Relaxed structures from a DFT study of randomly placed Cl atoms on N sites in ZrN (Fm-3m); 2.9 per 100 lattice sites, or 6% of the N sites

They can include metastable forms, forms that only their symmetry keeps from distorting, and reference structures, such as a clean host or a free molecule. Many lattices were held, and may come from another functional. Learned potentials proposed many of the starting structures, and made any amorphous part.

A periodic cell (6 Cl, 98 N and 104 Zr atoms), relaxed in PBEsol with the lattice free:
208
Lattice="6.8861 -9.1816 6.8963 -11.4872 -6.8948 -0.0012 4.5913 -6.8909 -11.5008" pbc="T T T"
Zr -2.315 -11.464 -9.428
N -4.604 -16.094 -9.201
Zr -4.589 -13.791 -9.187
N -2.306 -13.772 -9.194
Zr -0.025 -13.742 -9.199
N -4.597 -11.49 -9.22
N -0.001 -11.474 -9.215
Zr 2.31 -11.477 -9.22
N -2.296 -9.181 -9.204
Zr 0.003 -9.201 -9.185
N 2.313 -9.197 -9.213
Zr 4.608 -9.207 -9.205
Zr 2.306 -6.923 -9.21
N 4.602 -6.921 -9.202
Zr 0.034 -16.099 -7.144
Zr 2.296 -4.605 -7.131
Zr -2.311 -18.365 -6.905
N -0.003 -18.388 -6.901
N -2.285 -16.169 -6.887
Zr -4.618 -16.094 -6.917
N 2.309 -16.074 -6.92
Zr -2.284 -14.037 -6.9
N -4.593 -13.799 -6.907
N 0.004 -13.788 -6.913
Zr 2.309 -13.794 -6.924
N 4.605 -13.773 -6.91
Zr 6.871 -13.784 -6.905
N -6.969 -11.505 -6.899
Zr -4.799 -11.512 -6.923
Cl -2.278 -11.512 -6.898
Zr 0.237 -11.476 -6.933
N 2.376 -11.477 -6.918
Zr 4.58 -11.473 -6.913
N 6.867 -11.494 -6.91
N 0.023 -9.182 -6.901
Zr 2.304 -9.172 -6.938
N 4.584 -9.193 -6.915
Zr -2.257 -8.986 -6.895
Zr 0.033 -6.887 -6.895
N 2.298 -6.891 -6.915
Zr 4.572 -6.911 -6.896
N -4.586 -9.284 -6.811
N 2.305 -13.673 -4.695
N 4.585 -6.882 -4.682
Zr 2.272 -20.883 -4.611
N -0.027 -20.791 -4.616
Zr -0.272 -18.646 -4.608
N -2.409 -18.403 -4.599
Zr 4.794 -18.358 -4.61
N 6.958 -18.354 -4.599
Cl 2.235 -18.328 -4.607
N -4.666 -16.098 -4.602
Zr -2.523 -16.091 -4.585
Cl 0.038 -16.138 -4.603
Zr 6.901 -16.058 -4.609
N 9.18 -16.108 -4.61
N 4.705 -16.049 -4.618
Zr 2.556 -15.836 -4.621
Zr -4.575 -13.783 -4.617
N -2.301 -13.78 -4.618
Zr 4.623 -13.76 -4.615
N 6.886 -13.783 -4.607
Zr 9.161 -13.821 -4.608
Zr -0.032 -13.567 -4.628
Zr -6.678 -11.472 -4.579
N -4.524 -11.486 -4.591
Zr 2.308 -11.455 -4.602
N 4.605 -11.476 -4.605
Zr 6.884 -11.508 -4.603
N -0.024 -11.423 -4.614
N -6.893 -9.182 -4.589
Zr -4.575 -9.182 -4.579
N -2.3 -9.181 -4.591
Zr -0.031 -9.198 -4.605
N 2.299 -9.241 -4.616
Zr 4.614 -9.199 -4.608
Zr 2.268 -7.106 -4.61
N -4.593 -6.891 -4.574
Zr -2.315 -6.889 -4.58
N -0.02 -6.897 -4.603
Zr -0.216 -4.591 -4.583
Cl 2.296 -4.583 -4.594
Zr -2.325 -11.464 -4.365
Zr 2.291 -13.79 -2.533
Zr 4.565 -6.883 -2.543
N 9.179 -13.795 -2.376
Zr 0.008 -20.689 -2.322
Zr -2.313 -18.355 -2.303
N -0.011 -18.384 -2.314
Zr -4.636 -16.075 -2.282
N -2.296 -16.086 -2.304
N 2.306 -16.081 -2.305
Zr 4.587 -16.071 -2.308
N 6.897 -16.083 -2.306
N -4.618 -13.783 -2.298
Zr -2.29 -13.811 -2.329
N 0.012 -13.785 -2.302
N 4.595 -13.763 -2.315
Zr 6.877 -13.774 -2.315
N -6.906 -11.486 -2.29
Zr -4.623 -11.494 -2.271
Zr 0.025 -11.481 -2.281
N 2.299 -11.481 -2.292
Zr 4.574 -11.478 -2.302
N 6.866 -11.477 -2.298
N -9.192 -9.198 -2.299
Zr -6.914 -9.19 -2.314
N -4.602 -9.181 -2.287
Zr -2.297 -9.167 -2.299
N -0.007 -9.175 -2.296
Zr 2.294 -9.159 -2.293
N 4.576 -9.177 -2.305
N -6.901 -6.881 -2.302
Zr -4.613 -6.891 -2.285
N -2.313 -6.884 -2.294
Zr -0.005 -6.869 -2.319
N 2.283 -6.869 -2.304
Zr -2.29 -4.589 -2.279
N 0.002 -4.593 -2.293
Zr 0.02 -2.322 -2.309
N -2.303 -11.481 -2.225
Zr 2.295 -18.382 -2.076
Zr 0.033 -16.077 -2.066
Zr 2.3 -4.596 -2.061
N -6.895 -4.602 -0.069
N -2.31 -18.381 0.009
Zr -0.043 -18.392 0.022
Zr 2.298 -16.282 0.019
N -4.606 -16.073 0.005
Zr -2.322 -16.092 -0.011
N 4.606 -16 0.004
Zr -4.394 -13.774 -0.004
N -2.312 -13.772 -0.006
Zr -0.227 -13.755 0.003
Cl 2.287 -13.773 -0.008
Zr 4.803 -13.77 -0.014
N 6.969 -13.776 -0.005
N 4.596 -11.554 -0.007
N -4.607 -11.473 -0.003
N -0.005 -11.47 -0.002
Zr 6.914 -11.481 0.01
Zr -2.316 -11.441 -0.005
Zr 2.282 -11.256 -0.002
Zr -6.877 -11.247 0.002
Zr 4.598 -9.39 0.001
Zr -9.21 -9.173 0.004
Zr -4.585 -9.169 0.001
N -2.306 -9.164 -0.013
Zr -0.032 -9.188 -0.004
N -6.893 -9.111 0
N 2.275 -9.111 0.007
N -9.198 -6.954 0.005
Zr -6.875 -6.91 -0.007
N -4.586 -6.885 0.004
Zr -2.302 -6.891 -0.001
N -0.093 -6.896 -0.005
Zr 2.057 -6.909 0.013
Cl 4.573 -6.873 -0.01
Zr -4.577 -4.597 -0.009
N -2.302 -4.599 0.001
Zr -0.031 -4.586 0.012
Zr -2.295 -2.304 0.004
N -0.012 -2.299 0.001
Zr -0.018 -0.02 -0.002
N -0.008 -16.063 0.083
N 2.296 -4.597 0.078
N -2.301 -11.483 2.219
N -4.598 -9.175 2.215
Zr -2.311 -18.141 2.314
Zr -4.636 -16.063 2.293
Zr 0.014 -16.06 2.301
N -2.315 -16.003 2.298
N -4.626 -13.787 2.284
Zr -2.306 -13.797 2.319
N 0.009 -13.766 2.308
N 4.507 -13.775 2.316
N -6.904 -11.499 2.289
Zr -4.631 -11.514 2.277
Zr 0.022 -11.483 2.286
N 2.289 -11.473 2.289
Zr 4.571 -11.474 2.304
N 6.88 -11.469 2.306
Zr -6.911 -9.186 2.3
Zr -2.286 -9.165 2.276
N 0.004 -9.178 2.286
Zr 2.302 -9.159 2.309
N 4.579 -9.179 2.303
N -2.305 -6.877 2.287
Zr 0 -6.872 2.306
N 2.289 -6.89 2.309
N 0.008 -4.592 2.304
Zr 2.305 -4.615 2.296
Zr 2.299 -13.782 2.525
Zr 4.571 -6.903 2.52
Zr -2.304 -11.455 4.36
N -4.598 -16.099 4.59
Zr -2.307 -16.086 4.599
Zr -4.587 -13.79 4.586
N -2.313 -13.764 4.607
Zr -0.04 -13.747 4.616
N -0.014 -11.465 4.587
Zr 2.292 -11.473 4.587
N 4.599 -11.488 4.607
Zr 0 -9.195 4.575
N 2.304 -9.186 4.593
Zr 4.604 -9.215 4.596
N 2.283 -13.775 4.669
N 4.583 -6.907 4.663

A periodic cell (6 Cl, 98 N and 104 Zr atoms), relaxed in PBEsol with the lattice free:
208
Lattice="-11.4727 0.0067 -6.8772 -4.5979 9.1927 9.1755 4.599 9.2128 -9.1951" pbc="T T T"
N -6.954 9.222 -13.781
Zr -4.779 9.209 -13.769
N -6.861 11.519 -11.555
N -6.897 6.906 -11.462
Zr -4.59 6.902 -11.467
Zr -6.899 9.21 -11.485
N -4.584 9.215 -11.464
N 0.003 9.211 -11.485
Zr -4.545 11.517 -11.488
Zr -2.285 9.194 -11.258
Zr -9.188 11.508 -11.284
Zr -6.858 11.504 -9.386
N -6.878 13.836 -9.292
Zr -9.407 4.619 -9.185
Cl -6.885 4.632 -9.178
N -9.182 6.908 -9.177
N -4.591 6.911 -9.174
Zr -2.284 6.912 -9.161
Zr -6.883 7.136 -9.177
Zr -9.198 9.208 -9.168
Zr -4.593 9.222 -9.156
Zr 0.03 9.219 -9.175
N 2.301 9.213 -9.189
N -6.884 9.288 -9.187
N -4.571 11.517 -9.185
Zr -2.277 11.535 -9.194
Zr -9.19 13.593 -9.199
N -2.287 9.214 -9.116
N -9.188 11.433 -9.094
Zr -6.885 14.107 -7.149
Zr -9.145 2.322 -6.89
N -6.862 2.317 -6.885
N -9.186 4.617 -6.892
N -4.569 4.611 -6.875
Zr -2.282 4.609 -6.871
N 2.279 6.833 -6.893
Zr -9.179 6.901 -6.895
N -6.882 6.853 -6.876
Zr -4.587 6.899 -6.884
N -2.298 6.899 -6.872
Zr -0.016 6.901 -6.882
Zr -6.889 9.03 -6.887
Zr 2.287 8.983 -6.896
N -9.194 9.203 -6.874
N -4.592 9.213 -6.865
Zr -2.287 9.185 -6.886
N 0.013 9.205 -6.883
Zr -9.418 11.5 -6.866
Zr -4.373 11.516 -6.872
N -2.286 11.51 -6.88
Zr -0.2 11.507 -6.898
Cl 2.312 11.51 -6.913
N -9.18 13.821 -6.907
N -4.589 13.816 -6.902
Zr -2.271 13.834 -6.916
N -6.882 16.229 -6.947
Cl -6.894 11.576 -6.827
Zr -6.87 4.612 -6.673
Zr -9.187 16.127 -6.656
Cl -6.889 13.622 -4.696
N -11.558 13.804 -4.674
Zr -11.256 2.324 -4.595
N -9.095 2.312 -4.586
N -4.585 2.298 -4.589
Zr -6.874 2.543 -4.579
N -11.469 4.612 -4.605
Zr -9.184 4.618 -4.593
Zr -4.565 4.606 -4.586
N -2.293 4.614 -4.604
Zr -0.012 4.611 -4.607
N 2.276 4.604 -4.603
Zr -11.458 6.911 -4.612
N -9.179 6.906 -4.605
Zr -6.875 6.908 -4.568
N -4.575 6.899 -4.582
Zr -2.292 6.908 -4.583
N -0.014 6.905 -4.599
Zr 2.279 6.888 -4.58
N -6.886 9.084 -4.569
N -11.477 9.197 -4.602
Zr -9.186 9.198 -4.59
Zr -4.579 9.199 -4.582
N -2.29 9.192 -4.592
Zr 0.007 9.197 -4.6
N 2.284 9.2 -4.601
Zr -11.507 11.481 -4.581
N -9.185 11.486 -4.583
N -4.59 11.497 -4.58
Zr -2.287 11.484 -4.566
N 0.002 11.5 -4.612
Zr -9.38 13.797 -4.588
Zr -4.39 13.827 -4.602
N -2.225 13.808 -4.605
Zr 0.024 13.816 -4.609
Zr -6.863 16.048 -4.573
Zr -11.503 16.112 -4.596
N -4.544 16.114 -4.605
N -6.875 4.701 -4.501
N -9.21 16.102 -4.508
Zr -6.877 11.204 -4.314
Zr -11.499 13.793 -2.507
N -2.304 2.311 -2.372
N -6.877 2.293 -2.286
Zr -4.608 2.293 -2.306
Zr -0.007 2.3 -2.316
Zr -11.491 4.616 -2.318
N -9.173 4.605 -2.299
Zr -6.866 4.601 -2.278
N -4.575 4.606 -2.289
Zr -2.292 4.621 -2.314
N -0.078 4.604 -2.314
N -11.453 6.915 -2.334
Zr -9.154 6.9 -2.321
N -6.867 6.889 -2.282
Zr -4.585 6.902 -2.295
N -2.302 6.914 -2.301
Zr -0.015 6.915 -2.316
Zr -11.484 9.209 -2.315
N -9.175 9.191 -2.295
Zr -6.868 9.171 -2.253
N -4.573 9.185 -2.282
Zr -2.299 9.198 -2.303
N -0.015 9.205 -2.305
N -11.48 11.501 -2.3
Zr -9.194 11.507 -2.295
Zr -4.58 11.495 -2.291
N -2.305 11.492 -2.293
Zr -0.03 11.5 -2.322
N -9.194 13.794 -2.279
N -4.578 13.798 -2.301
Zr -2.296 13.789 -2.3
N -0.001 13.81 -2.311
N -6.877 16.12 -2.259
Zr -4.58 16.108 -2.31
N -2.358 16.097 -2.31
Zr -0.213 16.11 -2.33
N -6.884 11.489 -2.194
Zr -6.873 13.835 -2.155
Zr -2.306 2.301 -0.233
Zr -11.223 6.919 -0.07
N -11.472 9.136 -0.088
N -4.585 2.302 -0.001
N 0.001 2.309 -0.007
Zr -9.16 4.596 0
N -6.865 4.611 -0.003
Zr -4.567 4.593 0.004
N -2.3 4.599 -0.016
Zr -0.022 4.607 -0.01
Cl -13.76 6.906 0.006
N -9.078 6.916 -0.018
Zr -6.874 6.899 -0.005
N -4.593 6.904 -0.011
Zr -2.299 6.907 -0.024
N 0.001 6.903 -0.027
Zr -9.144 9.222 -0.007
N -6.865 9.192 0.014
Zr -4.582 9.206 -0.002
N -2.307 9.204 -0.019
Zr -0.018 9.183 -0.013
Zr -13.792 9.428 -0.012
Zr -11.469 11.324 -0.024
N -9.18 11.512 0.006
Zr -6.873 11.481 0.003
N -4.579 11.498 0.003
Zr -2.296 11.499 -0.013
N -0.088 11.493 -0.017
N -13.777 11.594 -0.017
Zr -8.969 13.799 0.017
N -6.815 13.795 0.048
Zr -4.6 13.796 -0.01
N -2.32 13.799 -0.017
Zr -0.018 13.82 -0.031
N -4.596 16.097 -0.005
Zr -2.312 16.101 -0.017
N -0.01 16.111 -0.03
Zr -11.486 9.2 2.077
N -2.285 6.987 2.196
N -4.572 4.593 2.287
Zr -2.295 4.817 2.269
Zr -9.162 6.911 2.304
N -6.87 6.911 2.288
Zr -4.587 6.907 2.285
N -13.791 9.207 2.285
N -9.16 9.209 2.29
Zr -6.864 9.202 2.283
N -4.587 9.21 2.284
Zr -2.307 9.212 2.271
Zr -9.192 11.509 2.305
N -6.886 11.499 2.297
Zr -4.595 11.5 2.288
N -2.321 11.501 2.273
N -4.602 13.795 2.286
Zr -2.322 13.8 2.279
Zr -2.29 6.906 4.367
N -2.3 4.598 4.564
Zr -6.871 6.9 4.578
N -4.582 6.902 4.58
Zr -8.964 9.183 4.583
N -6.812 9.201 4.578
Zr -4.59 9.196 4.574
N -2.306 9.21 4.566
Cl -11.469 9.268 4.596
Zr -6.882 11.511 4.592
N -4.587 11.504 4.567
Zr -2.3 11.518 4.563
Zr -6.896 9.198 6.887
N -4.598 9.195 6.87
Zr -4.613 9.196 9.159

A periodic cell (6 Cl, 98 N and 104 Zr atoms), relaxed in PBEsol with the lattice free:
208
Lattice="-0.0026 -9.1948 9.1892 -4.6029 9.1834 9.1791 -13.7929 -2.2938 -2.2886" pbc="T T T"
Zr -13.766 -2.297 -2.264
Zr -13.777 -4.563 0.004
N -13.774 -2.286 0.011
Zr -11.472 -2.296 0.007
N -9.205 -2.306 -0.012
N -6.916 -0.073 -0.008
Zr -13.771 -0.011 0.007
N -11.49 -0.007 0.004
Zr -9.217 -0.018 -0.002
Zr -4.604 -0.02 -0.012
N -2.285 -0.002 0.065
Zr -4.602 -2.278 2.097
N -13.717 -4.585 2.312
Zr -11.492 -4.596 2.308
N -9.196 -4.601 2.288
Zr -13.773 -2.281 2.291
N -11.49 -2.294 2.296
Zr -9.205 -2.311 2.264
N -6.896 -2.313 2.283
N -2.302 -2.286 2.302
N -13.73 0.016 2.31
Zr -11.502 0.001 2.307
N -9.215 -0.023 2.285
Zr -6.9 -0.017 2.301
N -4.598 -0.01 2.253
Zr -2.306 0.004 2.304
N -6.895 2.192 2.316
N -16.073 2.297 2.326
N -11.508 2.289 2.309
Zr -9.22 2.282 2.283
N -2.28 2.294 2.308
N -6.896 -4.6 4.525
Cl -13.797 -6.885 4.602
Zr -11.271 -6.891 4.605
N -9.132 -6.904 4.597
Zr -4.592 -4.875 4.561
N -11.504 -4.592 4.595
Zr -9.218 -4.606 4.585
N -2.272 -4.526 4.6
Zr -13.777 -4.356 4.617
Cl -4.607 -2.432 4.597
Zr -11.479 -2.282 4.593
N -9.27 -2.307 4.581
Zr -7.127 -2.275 4.571
Zr -2.077 -2.269 4.605
N -13.782 -2.213 4.61
N -16.1 0.015 4.607
Zr -13.799 0.003 4.621
N -11.508 0.008 4.599
Zr -9.236 -0.02 4.581
N -6.939 -0.03 4.574
Zr -4.579 -0.018 4.574
N -2.26 0.008 4.594
Zr -7.139 2.222 4.624
Zr -16.096 2.294 4.602
N -13.799 2.305 4.603
Zr -11.507 2.289 4.609
N -9.295 2.272 4.601
Zr -2.092 2.277 4.613
Cl -4.613 2.395 4.587
N -16.081 4.596 4.617
Zr -13.804 4.597 4.607
N -11.526 4.575 4.605
Zr -9.239 4.591 4.599
N -6.895 4.456 4.712
Zr -6.889 -4.612 6.674
N -6.914 -2.284 6.793
N -13.775 -9.193 6.905
Zr -11.499 -9.18 6.887
N -9.203 -9.2 6.9
N -11.5 -6.895 6.896
Zr -9.204 -6.888 6.918
N -6.907 -6.923 6.878
Zr -4.602 -6.931 6.902
N -2.28 -6.891 6.895
N -13.779 -4.579 6.905
Zr -11.5 -4.606 6.878
N -9.189 -4.597 6.9
N -4.685 -4.596 6.883
Zr -2.533 -4.594 6.875
N -16.075 -2.278 6.899
Zr -13.795 -2.282 6.916
N -11.519 -2.294 6.887
Zr -9.23 -2.305 6.898
N -2.278 -2.291 6.891
Zr -16.067 0.025 6.894
N -13.795 0.011 6.91
Zr -11.518 0.008 6.885
N -9.233 0.002 6.872
Zr -6.903 0.016 6.852
N -4.595 0.014 6.912
Zr -2.312 0.026 6.882
N -16.093 2.306 6.888
Zr -13.801 2.311 6.898
N -11.517 2.293 6.893
Zr -9.236 2.292 6.901
N -6.909 2.29 6.892
Zr -16.083 4.587 6.894
N -13.805 4.594 6.891
Zr -11.52 4.578 6.888
N -9.22 4.572 6.904
Zr -6.894 4.563 6.908
N -4.586 4.595 6.919
N -16.086 6.889 6.9
Zr -13.808 6.878 6.89
N -11.522 6.874 6.88
Zr -9.226 6.868 6.897
N -6.906 6.862 6.982
Zr -13.778 -6.887 7.129
Zr -4.594 -2.266 7.098
Zr -4.587 2.283 7.091
Zr -6.945 -2.038 8.954
N -4.61 -6.897 9.126
N -6.91 0.123 9.067
N -9.212 6.878 9.127
Zr -6.932 -7.108 9.171
Zr -11.474 -6.911 9.202
N -9.194 -6.902 9.195
Zr -2.257 -6.883 9.176
N -15.998 -4.581 9.201
Zr -13.785 -4.576 9.207
N -11.572 -4.602 9.192
Zr -9.428 -4.59 9.193
Cl -6.894 -4.553 9.242
Zr -4.369 -4.579 9.213
N -2.199 -4.593 9.191
Zr -16.075 -2.265 9.188
N -13.789 -2.281 9.19
Zr -11.506 -2.288 9.175
N -9.212 -2.294 9.183
Zr -2.255 -2.294 9.171
N -16.074 0.015 9.195
Zr -13.801 0.002 9.191
N -11.523 0.007 9.172
Zr -9.237 0.002 9.177
Zr -4.572 0.009 9.202
Zr -16.068 2.303 9.182
N -13.79 2.29 9.18
Zr -11.518 2.298 9.17
N -9.232 2.305 9.173
Zr -6.925 2.33 9.166
N -4.586 2.313 9.234
N -16.084 4.597 9.182
Zr -13.796 4.587 9.18
N -11.501 4.581 9.18
Zr -9.223 4.584 9.18
N -6.913 4.606 9.194
Zr -4.587 4.618 9.208
Zr -11.533 6.871 9.167
Zr -6.885 6.877 9.188
N -4.586 6.898 9.193
N -13.781 -6.9 9.274
N -4.611 -2.284 9.26
Zr -6.911 0.238 11.23
Zr -4.583 -6.928 11.263
N -4.595 4.614 11.412
Zr -13.786 -6.87 11.492
Zr -16.064 -4.6 11.521
N -13.793 -4.592 11.508
Zr -11.51 -4.612 11.506
N -9.187 -4.611 11.486
N -4.611 -4.597 11.504
Zr -2.301 -4.619 11.523
N -16.008 -2.284 11.495
Zr -13.797 -2.298 11.489
N -11.587 -2.31 11.481
Zr -9.438 -2.321 11.474
Cl -6.897 -2.316 11.487
Zr -4.351 -2.273 11.475
Zr -16.091 0.033 11.502
N -13.807 0 11.476
Zr -11.513 -0.007 11.463
N -9.199 -0.026 11.459
N -4.606 0.012 11.481
N -16.079 2.307 11.486
Zr -13.795 2.291 11.46
N -11.506 2.282 11.462
Zr -9.216 2.271 11.452
Zr -4.578 2.299 11.468
N -6.897 2.38 11.46
Zr -11.498 4.578 11.476
N -9.208 4.583 11.459
Zr -6.925 4.604 11.477
Zr -6.897 -4.871 11.76
Zr -4.564 4.586 13.548
Cl -6.895 -0.059 13.732
Zr -9.427 -0.037 13.748
Zr -4.566 -4.346 13.795
Zr -16.087 -2.297 13.8
N -13.802 -2.314 13.791
Zr -11.52 -2.339 13.788
N -9.215 -2.324 13.781
N -4.616 -2.205 13.776
N -16.086 0.004 13.787
Zr -13.797 -0.026 13.78
N -11.577 -0.033 13.77
Zr -4.359 -0.013 13.761
N -9.21 2.159 13.76
Zr -11.534 2.266 13.765
N -4.591 2.287 13.771
Zr -6.868 2.476 13.793
Zr -6.938 -2.547 14.034
Zr -4.587 -2.282 16.096
N -4.616 -0.075 16.078
Zr -11.513 -0.028 16.063
N -9.211 -0.039 16.056
Zr -4.589 2.063 16.073
Zr -6.92 -0.012 16.278
